Relaxed structures from a DFT study of these cases:
- the reaction Al* + H(Me2amd)(g) → Al(Me2amd)* + H* (on O) (Me2amd = N,N'-dimethylacetamidinate) at a top Al atom (originally bonded to 3 O) on bare amorphous Al2O3
- a top Al atom (originally bonded to 3 O) carrying 1 Me2amd (the surface has 1 H on its O atoms; Me2amd = N,N'-dimethylacetamidinate) on bare amorphous Al2O3

They can include metastable forms and reference structures, such as a clean host or a free molecule. Learned potentials proposed many of the starting structures, and made any amorphous part.

A slab (Al36C4H16N2O57), relaxed in r2SCAN+rVV10 with the first 52 atoms held:
115
Lattice="10.3634 0 0 -0.0736 10.699 0 0 0 30" pbc="T T F"
H 0.559 4.656 6
H 9.607 0.713 6.199
H 5.632 10.403 6.731
O 0.467 5.129 6.829
O 9.748 10.666 6.761
H 9.216 6.821 7.071
O 5.081 10.394 7.52
H 5.85 3.325 7.611
H 1.074 0.032 7.696
O 8.667 6.339 7.703
O 9.895 2.857 7.856
O 7.309 9.059 7.923
O 7.394 1.112 8.008
O 5.21 2.731 8.013
O 2.407 3.369 8.13
Al 9.449 4.684 8.081
Al 1.776 5.05 8.104
O 2.843 6.349 8.106
Al 8.641 10.293 8.097
O 1.708 0.529 8.281
Al 1.059 2.227 8.485
Al 5.694 1.061 8.626
O 7.882 4.029 8.639
O 9.609 8.793 8.656
Al 8.473 2.212 8.85
Al 5.698 9.097 8.78
Al 8.071 7.672 8.858
O 3.776 9.044 9.201
Al 3.864 3.176 9.336
O 0.419 4.942 9.326
O 9.387 0.712 9.424
Al 3.141 7.388 9.432
O 4.031 1.361 9.509
O 6.329 7.542 9.528
Al 2.936 10.63 9.5
O 5.972 10.427 9.972
Al 6.879 4.149 10.114
O 0.801 2.328 10.245
O 5.134 4.168 10.174
Al 10.305 8.272 10.16
O 1.593 7.613 10.329
O 9.011 7.104 10.36
O 7.605 2.534 10.503
O 2.728 4.054 10.619
Al 0.226 0.58 10.739
O 4.096 6.629 10.674
Al 0.954 4.024 10.781
O 1.936 10.629 10.955
O 7.274 5.504 11.122
Al 5.875 6.843 11.183
O 9.971 9.604 11.252
Al 4.009 4.947 11.604
Al 5.911 10.12 11.709
Al 8.976 6.06 11.819
Al 8.097 1.843 12.001
O 10.224 4.694 12.039
Al 1.838 7.17 12.072
O 6.369 8.398 12.13
O 9.787 1.395 12.155
O 7.264 0.384 12.496
O 0.11 7.35 12.535
O 2.282 5.543 12.587
O 4.436 10.565 12.619
O 4.534 3.526 12.704
O 5.157 6.026 12.66
Al 2.536 10.387 12.725
Al 10.118 9.038 12.923
O 2.57 8.492 12.982
O 2.264 1.487 13.261
O 7.552 2.921 13.359
O 8.174 6.376 13.398
Al 0.436 1.321 13.649
Al 1.004 4.615 13.576
Al 7.299 7.941 13.578
O 0.803 10.275 13.569
Al 3.428 2.651 13.775
O 8.596 9.12 13.841
Al 5.882 3.323 13.857
O 0.217 3.075 14.076
Al 7.832 10.697 14.17
Al 4.898 0.121 14.43
Al 5.091 6.245 14.359
O 4.889 1.938 14.575
Al 8.901 2.974 14.628
O 2.647 3.95 14.628
O 9.101 1.177 14.721
Al 2.657 8.436 14.806
O 5.96 4.764 14.89
O 6.429 7.235 14.935
O 6.374 10.264 14.924
O 0.818 5.645 15.02
Al 7.643 5.713 15.034
O 3.436 9.965 14.985
O 3.554 6.767 15.079
Al 2.5 5.409 15.543
O 8.499 4.311 15.581
O 1.186 8.199 15.679
Al 0.177 6.889 16.065
O 8.752 6.933 16.071
H 8.308 7.786 16.124
H 4.386 4.287 17.023
N 2.513 5.154 17.384
C 3.665 4.373 17.84
N 0.551 6.287 17.853
H 3.39 3.354 18.127
C 1.569 5.532 18.246
H 9.351 7.539 18.444
H 4.18 4.854 18.675
C 9.972 6.753 18.869
H 9.298 5.957 19.2
C 1.678 5.106 19.682
H 0.117 7.174 19.739
H 2.244 4.185 19.78
H 0.695 4.959 20.121
H 2.189 5.877 20.265

A slab (Al36C4H16N2O57), relaxed in r2SCAN+rVV10 with the first 52 atoms held:
115
Lattice="10.3634 0 0 -0.0736 10.699 0 0 0 30" pbc="T T F"
H 0.559 4.656 6
H 9.607 0.713 6.199
H 5.632 10.403 6.731
O 0.467 5.129 6.829
O 9.748 10.666 6.761
H 9.216 6.821 7.071
O 5.081 10.394 7.52
H 5.85 3.325 7.611
H 1.074 0.032 7.696
O 8.667 6.339 7.703
O 9.895 2.857 7.856
O 7.309 9.059 7.923
O 7.394 1.112 8.008
O 5.21 2.731 8.013
O 2.407 3.369 8.13
Al 9.449 4.684 8.081
Al 1.776 5.05 8.104
O 2.843 6.349 8.106
Al 8.641 10.293 8.097
O 1.708 0.529 8.281
Al 1.059 2.227 8.485
Al 5.694 1.061 8.626
O 7.882 4.029 8.639
O 9.609 8.793 8.656
Al 8.473 2.212 8.85
Al 5.698 9.097 8.78
Al 8.071 7.672 8.858
O 3.776 9.044 9.201
Al 3.864 3.176 9.336
O 0.419 4.942 9.326
O 9.387 0.712 9.424
Al 3.141 7.388 9.432
O 4.031 1.361 9.509
O 6.329 7.542 9.528
Al 2.936 10.63 9.5
O 5.972 10.427 9.972
Al 6.879 4.149 10.114
O 0.801 2.328 10.245
O 5.134 4.168 10.174
Al 10.305 8.272 10.16
O 1.593 7.613 10.329
O 9.011 7.104 10.36
O 7.605 2.534 10.503
O 2.728 4.054 10.619
Al 0.226 0.58 10.739
O 4.096 6.629 10.674
Al 0.954 4.024 10.781
O 1.936 10.629 10.955
O 7.274 5.504 11.122
Al 5.875 6.843 11.183
O 9.971 9.604 11.252
Al 4.009 4.947 11.604
Al 5.911 10.12 11.709
Al 8.976 6.06 11.82
Al 8.097 1.842 12.001
O 10.224 4.693 12.04
Al 1.838 7.17 12.072
O 6.369 8.397 12.13
O 9.787 1.395 12.155
O 7.264 0.384 12.496
O 0.11 7.35 12.535
O 2.283 5.543 12.588
O 4.437 10.564 12.619
O 4.534 3.526 12.705
O 5.157 6.026 12.661
Al 2.536 10.387 12.725
Al 10.119 9.037 12.923
O 2.57 8.492 12.981
O 2.264 1.488 13.261
O 7.552 2.922 13.359
O 8.174 6.376 13.398
Al 0.436 1.321 13.65
Al 1.005 4.615 13.577
Al 7.299 7.942 13.578
O 0.803 10.275 13.569
Al 3.429 2.65 13.775
O 8.597 9.12 13.841
Al 5.882 3.323 13.857
O 0.218 3.075 14.076
Al 7.832 10.697 14.17
Al 4.899 0.121 14.43
Al 5.091 6.245 14.359
O 4.889 1.938 14.575
Al 8.901 2.974 14.627
O 2.648 3.95 14.628
O 9.101 1.177 14.721
Al 2.656 8.435 14.806
O 5.96 4.764 14.89
O 6.429 7.235 14.935
O 6.374 10.263 14.924
O 0.819 5.646 15.021
Al 7.643 5.713 15.034
O 3.436 9.965 14.984
O 3.553 6.767 15.08
Al 2.501 5.408 15.545
O 8.5 4.31 15.58
O 1.184 8.201 15.677
Al 0.177 6.89 16.063
O 8.751 6.932 16.071
H 8.307 7.786 16.124
H 4.38 4.278 17.028
N 2.511 5.153 17.385
C 3.658 4.366 17.844
N 0.551 6.29 17.852
H 3.376 3.348 18.128
C 1.566 5.532 18.246
H 9.37 7.566 18.439
H 4.172 4.843 18.682
C 9.973 6.766 18.864
H 9.282 5.98 19.185
C 1.676 5.1 19.68
H 0.12 7.173 19.739
H 2.189 4.147 19.763
H 0.697 5.009 20.141
H 2.248 5.836 20.252

A slab (Al36C4H16N2O57), relaxed in r2SCAN+rVV10 with the first 52 atoms held:
115
Lattice="10.3634 0 0 -0.0736 10.699 0 0 0 30" pbc="T T F"
H 0.559 4.656 6
H 9.607 0.713 6.199
H 5.632 10.403 6.731
O 0.467 5.129 6.829
O 9.748 10.666 6.761
H 9.216 6.821 7.071
O 5.081 10.394 7.52
H 5.85 3.325 7.611
H 1.074 0.032 7.696
O 8.667 6.339 7.703
O 9.895 2.857 7.856
O 7.309 9.059 7.923
O 7.394 1.112 8.008
O 5.21 2.731 8.013
O 2.407 3.369 8.13
Al 9.449 4.684 8.081
Al 1.776 5.05 8.104
O 2.843 6.349 8.106
Al 8.641 10.293 8.097
O 1.708 0.529 8.281
Al 1.059 2.227 8.485
Al 5.694 1.061 8.626
O 7.882 4.029 8.639
O 9.609 8.793 8.656
Al 8.473 2.212 8.85
Al 5.698 9.097 8.78
Al 8.071 7.672 8.858
O 3.776 9.044 9.201
Al 3.864 3.176 9.336
O 0.419 4.942 9.326
O 9.387 0.712 9.424
Al 3.141 7.388 9.432
O 4.031 1.361 9.509
O 6.329 7.542 9.528
Al 2.936 10.63 9.5
O 5.972 10.427 9.972
Al 6.879 4.149 10.114
O 0.801 2.328 10.245
O 5.134 4.168 10.174
Al 10.305 8.272 10.16
O 1.593 7.613 10.329
O 9.011 7.104 10.36
O 7.605 2.534 10.503
O 2.728 4.054 10.619
Al 0.226 0.58 10.739
O 4.096 6.629 10.674
Al 0.954 4.024 10.781
O 1.936 10.629 10.955
O 7.274 5.504 11.122
Al 5.875 6.843 11.183
O 9.971 9.604 11.252
Al 4.009 4.947 11.604
Al 5.867 10.109 11.699
Al 8.984 6.068 11.825
Al 8.014 1.86 12.024
O 10.269 4.717 12.059
Al 1.841 7.147 12.06
O 9.719 1.388 12.157
O 6.31 8.39 12.163
O 7.194 0.392 12.493
O 0.137 7.363 12.537
O 4.493 3.442 12.606
O 2.351 5.555 12.594
O 4.37 10.561 12.572
O 5.238 5.964 12.684
Al 2.473 10.369 12.71
O 2.568 8.502 12.936
Al 10.063 9.028 12.904
O 2.127 1.426 13.175
O 7.37 2.948 13.344
O 8.243 6.475 13.398
Al 3.379 2.519 13.601
Al 1.059 4.58 13.635
Al 7.248 7.986 13.639
Al 0.317 1.348 13.671
O 0.701 10.248 13.677
O 8.567 9.146 13.814
Al 5.699 3.372 13.924
O 0.032 3.123 14.126
Al 7.756 10.676 14.15
Al 4.865 0.083 14.362
Al 5.158 6.217 14.393
O 4.813 1.861 14.518
O 2.493 3.721 14.454
Al 8.696 3.024 14.607
O 8.936 1.216 14.726
Al 2.835 8.382 14.699
O 6.295 10.05 14.786
O 3.388 9.983 14.945
O 4.965 4.607 15.035
O 6.544 7.074 15.014
O 1.195 5.66 15.052
O 3.633 6.843 15.054
Al 8.078 6.035 15.172
Al 2.986 5.127 15.391
H 0.801 9.145 15.42
O 8.04 4.338 15.475
O 1.281 8.326 15.625
Al 0.481 6.784 16.14
O 9.167 6.906 16.16
H 3.993 3.107 16.862
N 2.925 4.857 17.259
C 3.77 3.746 17.714
N 1.31 6.443 17.809
H 4.728 4.092 18.112
C 2.254 5.569 18.161
H 10.21 7.806 18.405
H 3.263 3.137 18.465
C 0.675 7.254 18.852
H 1.368 7.98 19.288
C 2.556 5.384 19.623
H 0.251 6.644 19.653
H 3.529 4.93 19.778
H 1.801 4.744 20.088
H 2.532 6.339 20.141

A slab (Al36C4H16N2O57), relaxed in r2SCAN+rVV10 with the first 52 atoms held:
115
Lattice="10.3634 0 0 -0.0736 10.699 0 0 0 30" pbc="T T F"
H 0.559 4.656 6
H 9.607 0.713 6.199
H 5.632 10.403 6.731
O 0.467 5.129 6.829
O 9.748 10.666 6.761
H 9.216 6.821 7.071
O 5.081 10.394 7.52
H 5.85 3.325 7.611
H 1.074 0.032 7.696
O 8.667 6.339 7.703
O 9.895 2.857 7.856
O 7.309 9.059 7.923
O 7.394 1.112 8.008
O 5.21 2.731 8.013
O 2.407 3.369 8.13
Al 9.449 4.684 8.081
Al 1.776 5.05 8.104
O 2.843 6.349 8.106
Al 8.641 10.293 8.097
O 1.708 0.529 8.281
Al 1.059 2.227 8.485
Al 5.694 1.061 8.626
O 7.882 4.029 8.639
O 9.609 8.793 8.656
Al 8.473 2.212 8.85
Al 5.698 9.097 8.78
Al 8.071 7.672 8.858
O 3.776 9.044 9.201
Al 3.864 3.176 9.336
O 0.419 4.942 9.326
O 9.387 0.712 9.424
Al 3.141 7.388 9.432
O 4.031 1.361 9.509
O 6.329 7.542 9.528
Al 2.936 10.63 9.5
O 5.972 10.427 9.972
Al 6.879 4.149 10.114
O 0.801 2.328 10.245
O 5.134 4.168 10.174
Al 10.305 8.272 10.16
O 1.593 7.613 10.329
O 9.011 7.104 10.36
O 7.605 2.534 10.503
O 2.728 4.054 10.619
Al 0.226 0.58 10.739
O 4.096 6.629 10.674
Al 0.954 4.024 10.781
O 1.936 10.629 10.955
O 7.274 5.504 11.122
Al 5.875 6.843 11.183
O 9.971 9.604 11.252
Al 4.009 4.947 11.604
Al 5.868 10.11 11.701
Al 8.986 6.063 11.821
Al 8.013 1.859 12.025
O 10.27 4.717 12.057
Al 1.841 7.149 12.061
O 9.718 1.39 12.156
O 6.314 8.389 12.163
O 7.195 0.389 12.497
O 0.137 7.366 12.537
O 4.491 3.445 12.607
O 2.351 5.557 12.594
O 4.373 10.564 12.575
O 5.239 5.966 12.684
Al 2.475 10.372 12.713
O 2.569 8.504 12.935
Al 10.062 9.031 12.904
O 2.124 1.428 13.174
O 7.366 2.948 13.347
O 8.251 6.462 13.398
Al 3.374 2.525 13.6
Al 1.057 4.583 13.635
Al 7.261 7.968 13.625
Al 0.313 1.35 13.671
O 0.698 10.249 13.678
O 8.562 9.143 13.814
Al 5.695 3.376 13.926
O 0.029 3.128 14.125
Al 7.754 10.675 14.158
Al 4.864 0.093 14.368
Al 5.157 6.223 14.393
O 4.804 1.87 14.522
O 2.49 3.726 14.454
Al 8.694 3.024 14.608
O 8.94 1.216 14.724
Al 2.834 8.386 14.698
O 6.292 10.082 14.815
O 3.381 9.991 14.938
O 4.961 4.613 15.036
O 1.194 5.667 15.049
O 6.548 7.076 15.007
O 3.633 6.849 15.057
Al 8.079 6.032 15.176
Al 2.985 5.132 15.392
H 0.8 9.153 15.409
O 8.039 4.336 15.481
O 1.279 8.335 15.621
Al 0.48 6.792 16.137
O 9.166 6.912 16.158
H 3.984 3.107 16.839
N 2.913 4.85 17.258
C 3.73 3.715 17.705
N 1.314 6.454 17.803
H 4.674 4.036 18.156
C 2.238 5.559 18.159
H 3.188 3.081 18.409
H 10.268 7.877 18.392
C 0.697 7.279 18.845
H 1.414 7.966 19.305
C 2.511 5.364 19.625
H 0.23 6.679 19.63
H 3.402 4.776 19.803
H 1.663 4.868 20.105
H 2.63 6.331 20.112
